Relaxed point defects in HgSb2 (P-3m1)

Each is one defect in a periodic cell, named by the atoms that it adds and removes. Nearby atoms may have rearranged, and its site needn't be the most stable one. Unless it was free, the lattice is the bulk crystal's, which may come from another functional.

One Hg vacancy (Hg17Sb36), relaxed in r2SCAN+rVV10:
53
Lattice="12.657 0 0 -6.3285 10.9613 0 25.314 14.615 11.1138" pbc="T T T"
Hg 4.271 0 0
Hg 8.386 0 0
Hg -2.136 3.699 0
Hg 2.136 3.699 0
Hg -4.193 7.262 0
Hg 0 7.308 0.026
Hg 4.193 7.262 0
Sb 6.329 6.086 1.937
Sb 4.228 9.748 1.901
Sb 8.429 9.748 1.901
Sb 2.106 13.399 1.937
Sb 6.329 13.387 1.901
Sb 10.551 13.399 1.937
Sb 10.55 6.091 1.993
Sb 14.764 6.091 1.993
Sb 12.657 9.74 1.993
Sb 6.329 8.54 3.549
Sb 4.232 12.172 3.549
Sb 8.425 12.172 3.549
Sb 12.657 4.796 3.581
Sb 8.431 4.868 3.616
Sb 16.883 4.868 3.616
Sb 10.482 8.563 3.581
Sb 14.832 8.563 3.581
Sb 12.657 12.187 3.616
Hg 18.986 10.961 5.538
Hg 12.657 7.308 5.557
Hg 16.916 7.308 5.557
Hg 21.055 7.308 5.557
Hg 10.528 10.996 5.557
Hg 14.786 10.996 5.557
Hg 8.458 14.581 5.557
Hg 12.657 14.615 5.576
Hg 16.856 14.581 5.557
Sb 18.986 13.39 7.498
Sb 16.81 17.013 7.532
Sb 21.161 17.013 7.532
Sb 14.76 20.708 7.498
Sb 23.211 20.708 7.498
Sb 18.986 20.78 7.532
Sb 23.217 13.405 7.565
Sb 27.411 13.405 7.565
Sb 25.314 17.036 7.565
Sb 18.986 15.836 9.12
Sb 16.879 19.485 9.12
Sb 21.092 19.485 9.12
Sb 21.092 12.177 9.177
Sb 25.314 12.189 9.213
Sb 29.536 12.177 9.177
Sb 23.213 15.828 9.213
Sb 27.415 15.828 9.213
Sb 25.314 19.49 9.177
Hg 31.643 18.269 11.088

One Sb vacancy (Hg18Sb35), relaxed in r2SCAN+rVV10:
53
Lattice="12.657 0 0 -6.3285 10.9613 0 25.314 14.615 11.1138" pbc="T T T"
Hg 0 7.389 0.044
Hg -2.039 10.921 0.044
Hg 2.039 10.921 0.044
Hg 1.867 3.514 0.251
Hg 10.79 3.514 0.251
Hg 6.329 11.241 0.251
Sb 6.329 6.09 1.906
Sb 10.567 6.145 1.994
Sb 14.747 6.145 1.994
Sb 4.161 9.732 1.994
Sb 8.496 9.732 1.994
Sb 2.071 13.352 1.994
Sb 10.586 13.352 1.994
Sb 12.657 9.743 2.145
Sb 12.657 4.548 3.276
Sb 4.499 12.341 3.276
Sb 8.158 12.341 3.276
Sb 8.441 4.87 3.592
Sb 16.873 4.87 3.592
Sb 6.329 8.528 3.592
Sb 10.519 8.509 3.737
Sb 14.795 8.509 3.737
Sb 12.657 12.212 3.737
Hg 10.122 11.207 5.352
Hg 15.192 11.207 5.352
Hg 6.329 17.778 5.352
Hg 18.986 11.001 5.492
Hg 8.404 14.595 5.492
Hg 16.91 14.595 5.492
Hg 12.657 14.696 5.598
Hg 10.618 18.228 5.598
Hg 14.696 18.228 5.598
Sb 25.314 9.743 7.38
Sb 18.986 13.397 7.463
Sb 23.214 13.412 7.527
Sb 27.414 13.412 7.527
Sb 16.858 17.052 7.527
Sb 21.113 17.052 7.527
Sb 14.758 20.689 7.527
Sb 23.213 20.689 7.527
Sb 25.314 17.051 7.638
Sb 25.314 12.092 9.086
Sb 16.952 19.531 9.086
Sb 21.019 19.531 9.086
Sb 21.09 12.182 9.157
Sb 29.538 12.182 9.157
Sb 18.986 15.827 9.157
Sb 23.169 15.812 9.231
Sb 27.459 15.812 9.231
Sb 25.314 19.528 9.231
Hg 31.643 18.255 11.112
Hg 21.107 21.929 11.112
Hg 29.521 21.929 11.112
